Relaxed crystal structures

CoV2O6 (I4/mmm), relaxed in r2SCAN+U:
{"group": "I4/mmm", "cell": {"a": 10, "c": 9.765}, "sites": [["Co", "4d", 0, 0.5, 0.25], ["V", "8i", 0.2471, 0, 0], ["O", "8h", 0.143, 0.143, 0], ["O", "16n", 0, 0.342, 0.1387]]}

CoV2O6 (C2), relaxed in r2SCAN+U:
{"group": "C2", "cell": {"a": 9.209, "b": 5.429, "c": 5.956, "beta": 91.05}, "sites": [["Co", "2a", 0, 0.47, 0], ["V", "4c", 0.2745, 0.2677, 0.3372], ["O", "4c", 0.1585, 0.2781, 0.1216], ["O", "4c", 0.0671, 0.665, 0.7527], ["O", "4c", 0.2953, 0.5641, 0.458]]}

CoV2O6 (C2/c), relaxed in r2SCAN+U:
{"group": "C2/c", "cell": {"a": 9.935, "b": 8.926, "c": 5.781, "beta": 110.71}, "sites": [["Co", "4e", 0, 0.9132, 0.25], ["V", "8f", 0.2953, 0.0916, 0.2594], ["O", "8f", 0.1144, 0.0819, 0.1433], ["O", "8f", 0.352, 0.2662, 0.2785], ["O", "8f", 0.3596, -0.0081, 0.0552]]}

CoV2O6 (P-1), relaxed in r2SCAN+U:
{"group": "P-1", "cell": {"a": 5.087, "b": 7.38, "c": 7.502, "alpha": 90.15, "beta": 109.7, "gamma": 93.31}, "sites": [["Co", "2i", 0.1849, 0.4848, 0.382], ["V", "2i", 0.396, 0.7921, 0.7542], ["V", "2i", 0.4044, 0.2529, 0.7866], ["O", "2i", 0.0828, 0.7266, 0.7537], ["O", "2i", 0.142, 0.3611, 0.6312], ["O", "2i", 0.2997, 0.6345, 0.1926], ["O", "2i", 0.3685, 0.2437, 0.0134], ["O", "2i", 0.4128, 0.0266, 0.7082], ["O", "2i", 0.4704, 0.6677, 0.5896]]}
